Relaxed structures from a DFT study of these cases, among others:
- an antiparallel bilayer of WS2 on MoS2 in AbA BaB stacking; sites lettered from the bottom, anions in capitals, strained to a common lattice
- an antiparallel bilayer of WS2 on MoS2 in AbA CbC stacking; sites lettered from the bottom, anions in capitals, strained to a common lattice
- an antiparallel bilayer of WS2 on MoS2 midway between AbA BaB and AbA CbC stacking; sites lettered from the bottom, anions in capitals, strained to a common lattice
- an antiparallel bilayer of WS2 on MoS2 in AbA AcA stacking; sites lettered from the bottom, anions in capitals, strained to a common lattice
- an antiparallel bilayer of WS2 on MoS2 sliding from AbA BaB to AbA CbC stacking; sites lettered from the bottom, anions in capitals, strained to a common lattice
- an antiparallel bilayer of WS2 on MoS2 with its upper layer shifted 1/6 of the cell's long diagonal from AbA AcA stacking; sites lettered from the bottom, anions in capitals, strained to a common lattice
- an antiparallel bilayer of WS2 on MoS2 with its upper layer shifted 5/12 of the cell's long diagonal from AbA AcA stacking; sites lettered from the bottom, anions in capitals, strained to a common lattice
- an antiparallel bilayer of WS2 on MoS2 with its upper layer shifted 7/12 of the cell's long diagonal from AbA AcA stacking; sites lettered from the bottom, anions in capitals, strained to a common lattice

They can include metastable forms, forms that only their symmetry keeps from distorting, and reference structures, such as a clean host or a free molecule. Many lattices were held, and may come from another functional.

A free-standing sheet (1 Mo, 4 S and 1 W atoms), relaxed in r2SCAN+rVV10:
6
Lattice="2.7473 -1.5861 0 2.7473 1.5861 0 0 0 24" pbc="T T F"
S 0 0 7.031
Mo 1.832 0 8.589
S 0 0 10.147
S 0 0 13.839
W 3.663 0 15.404
S 0 0 16.969

A free-standing sheet (1 Mo, 4 S and 1 W atoms), relaxed in r2SCAN+rVV10 with the layers' lateral shift held:
6
Lattice="2.7473 -1.5861 0 2.7473 1.5861 0 0 0 24" pbc="T T F"
S 0.002 0 7.151
Mo 1.832 0 8.709
S 5.492 0 10.268
S 0.918 0 13.719
W 4.579 0 15.284
S 0.914 0 16.849

A free-standing sheet (1 Mo, 4 S and 1 W atoms), relaxed in r2SCAN+rVV10 with the layers' lateral shift held:
6
Lattice="2.7473 -1.5861 0 2.7473 1.5861 0 0 0 24" pbc="T T F"
S 5.493 0 7.283
Mo 1.832 0 8.841
S 0.001 0 10.399
S 2.288 0 13.587
W 0.458 0 15.152
S 2.291 0 16.718

A free-standing sheet (1 Mo, 4 S and 1 W atoms), relaxed in r2SCAN+rVV10 with the layers' lateral shift held:
6
Lattice="2.7473 -1.5861 0 2.7473 1.5861 0 0 0 24" pbc="T T F"
S 0 0 7.258
Mo 1.832 0 8.816
S 5.494 0 10.374
S 3.206 0 13.612
W 1.373 0 15.177
S 3.205 0 16.742

A free-standing sheet (1 Mo, 4 S and 1 W atoms), relaxed in r2SCAN+rVV10 with the layers' lateral shift held:
6
Lattice="2.7473 -1.5861 0 2.7473 1.5861 0 0 0 24" pbc="T T F"
S 5.493 0 7.141
Mo 1.831 0 8.699
S 0.002 0 10.257
S 4.577 0 13.729
W 2.748 0 15.294
S 4.581 0 16.859

A free-standing sheet (1 Mo, 4 S and 1 W atoms), relaxed in rev-vdW-DF2:
6
Lattice="2.7425 -1.5834 0 2.7425 1.5834 0 0 0 24" pbc="T T F"
S 0 0 7.047
Mo 1.828 0 8.617
S 0 0 10.187
S 0 0 13.793
W 3.657 0 15.374
S 0 0 16.954

A free-standing sheet (1 Mo, 4 S and 1 W atoms), relaxed in rev-vdW-DF2 with the layers' lateral shift held:
6
Lattice="2.7425 -1.5834 0 2.7425 1.5834 0 0 0 24" pbc="T T F"
S 0.002 0 7.159
Mo 1.828 0 8.729
S 5.483 0 10.3
S 0.916 0 13.681
W 4.571 0 15.262
S 0.912 0 16.841

A free-standing sheet (1 Mo, 4 S and 1 W atoms), relaxed in rev-vdW-DF2 with the layers' lateral shift held:
6
Lattice="2.7425 -1.5834 0 2.7425 1.5834 0 0 0 24" pbc="T T F"
S 5.483 0 7.294
Mo 1.829 0 8.864
S 0.001 0 10.435
S 2.284 0 13.546
W 0.457 0 15.127
S 2.287 0 16.707

A free-standing sheet (1 Mo, 4 S and 1 W atoms), relaxed in rev-vdW-DF2 with the layers' lateral shift held:
6
Lattice="2.7425 -1.5834 0 2.7425 1.5834 0 0 0 24" pbc="T T F"
S 0 0 7.272
Mo 1.829 0 8.842
S 0 0 10.412
S 3.2 0 13.569
W 1.371 0 15.149
S 3.199 0 16.729

A free-standing sheet (1 Mo, 4 S and 1 W atoms), relaxed in rev-vdW-DF2 with the layers' lateral shift held:
6
Lattice="2.7425 -1.5834 0 2.7425 1.5834 0 0 0 24" pbc="T T F"
S 5.483 0 7.147
Mo 1.828 0 8.717
S 0.002 0 10.288
S 4.569 0 13.693
W 2.743 0 15.274
S 4.573 0 16.854

A free-standing sheet (1 Mo, 4 S and 1 W atoms), relaxed in optB86b-vdW:
6
Lattice="2.7408 -1.5824 0 2.7408 1.5824 0 0 0 24" pbc="T T F"
S 0 0 7.042
Mo 1.827 0 8.612
S 0 0 10.184
S 0 0 13.796
W 3.654 0 15.378
S 0 0 16.958

A free-standing sheet (1 Mo, 4 S and 1 W atoms), relaxed in optB86b-vdW with the layers' lateral shift held:
6
Lattice="2.7408 -1.5824 0 2.7408 1.5824 0 0 0 24" pbc="T T F"
S 0.002 0 7.151
Mo 1.827 0 8.721
S 5.479 0 10.292
S 0.916 0 13.688
W 4.568 0 15.269
S 0.911 0 16.85

A free-standing sheet (1 Mo, 4 S and 1 W atoms), relaxed in optB86b-vdW:
6
Lattice="2.7408 -1.5824 0 2.7408 1.5824 0 0 0 24" pbc="T T F"
S 0 0 7.315
Mo 1.827 0 8.885
S 0 0 10.457
S 1.827 0 13.523
W 0 0 15.105
S 1.827 0 16.685

A free-standing sheet (1 Mo, 4 S and 1 W atoms), relaxed in optB86b-vdW with the layers' lateral shift held:
6
Lattice="2.7408 -1.5824 0 2.7408 1.5824 0 0 0 24" pbc="T T F"
S 5.48 0 7.284
Mo 1.827 0 8.854
S 0.001 0 10.426
S 2.283 0 13.554
W 0.457 0 15.136
S 2.285 0 16.716

A free-standing sheet (1 Mo, 4 S and 1 W atoms), relaxed in optB86b-vdW with the layers' lateral shift held:
6
Lattice="2.7408 -1.5824 0 2.7408 1.5824 0 0 0 24" pbc="T T F"
S 5.481 0 7.252
Mo 1.827 0 8.823
S 0 0 10.394
S 2.741 0 13.586
W 0.913 0 15.167
S 2.741 0 16.748

A free-standing sheet (1 Mo, 4 S and 1 W atoms), relaxed in optB86b-vdW with the layers' lateral shift held:
6
Lattice="2.7408 -1.5824 0 2.7408 1.5824 0 0 0 24" pbc="T T F"
S 0 0 7.259
Mo 1.828 0 8.83
S 5.481 0 10.401
S 3.198 0 13.579
W 1.37 0 15.16
S 3.197 0 16.741

A free-standing sheet (1 Mo, 4 S and 1 W atoms), relaxed in optB86b-vdW:
6
Lattice="2.7408 -1.5824 0 2.7408 1.5824 0 0 0 24" pbc="T T F"
S 0 0 7.282
Mo 1.827 0 8.853
S 0 0 10.423
S 3.654 0 13.557
W 1.827 0 15.137
S 3.654 0 16.718

A free-standing sheet (1 Mo, 4 S and 1 W atoms), relaxed in optB86b-vdW with the layers' lateral shift held:
6
Lattice="2.7408 -1.5824 0 2.7408 1.5824 0 0 0 24" pbc="T T F"
S 5.48 0 7.139
Mo 1.827 0 8.71
S 0.002 0 10.281
S 4.566 0 13.699
W 2.741 0 15.281
S 4.57 0 16.861

A free-standing sheet (1 Mo, 4 S and 1 W atoms), relaxed in LDA:
6
Lattice="2.707 -1.5629 0 2.707 1.5629 0 0 0 24" pbc="T T F"
S 0 0 7.069
Mo 1.805 0 8.623
S 0 0 10.179
S 0 0 13.797
W 3.609 0 15.365
S 0 0 16.932

A free-standing sheet (1 Mo, 4 S and 1 W atoms), relaxed in LDA with the layers' lateral shift held:
6
Lattice="2.707 -1.5629 0 2.707 1.5629 0 0 0 24" pbc="T T F"
S 0.002 0 7.201
Mo 1.805 0 8.756
S 5.412 0 10.312
S 0.904 0 13.664
W 4.512 0 15.232
S 0.901 0 16.799

A free-standing sheet (1 Mo, 4 S and 1 W atoms), relaxed in LDA with the layers' lateral shift held:
6
Lattice="2.707 -1.5629 0 2.707 1.5629 0 0 0 24" pbc="T T F"
S 5.412 0 7.372
Mo 1.805 0 8.927
S 0.001 0 10.484
S 2.255 0 13.493
W 0.451 0 15.062
S 2.257 0 16.628

A free-standing sheet (1 Mo, 4 S and 1 W atoms), relaxed in LDA with the layers' lateral shift held:
6
Lattice="2.707 -1.5629 0 2.707 1.5629 0 0 0 24" pbc="T T F"
S 0 0 7.331
Mo 1.805 0 8.886
S 0 0 10.442
S 3.158 0 13.535
W 1.353 0 15.102
S 3.158 0 16.669

A free-standing sheet (1 Mo, 4 S and 1 W atoms), relaxed in LDA with the layers' lateral shift held:
6
Lattice="2.707 -1.5629 0 2.707 1.5629 0 0 0 24" pbc="T T F"
S 5.413 0 7.183
Mo 1.805 0 8.738
S 0.001 0 10.294
S 4.511 0 13.683
W 2.707 0 15.25
S 4.513 0 16.817

A free-standing sheet (1 Mo, 4 S and 1 W atoms), relaxed in r2SCAN+rVV10 with the layers' lateral shift held:
6
Lattice="2.7473 -1.5861 0 2.7473 1.5861 0 0 0 24" pbc="T T F"
S 2.747 1.584 7.21
Mo 1.832 0 8.768
S 2.748 -1.583 10.327
S 2.747 0.394 13.659
W 0.916 0.397 15.225
S 2.748 0.399 16.79
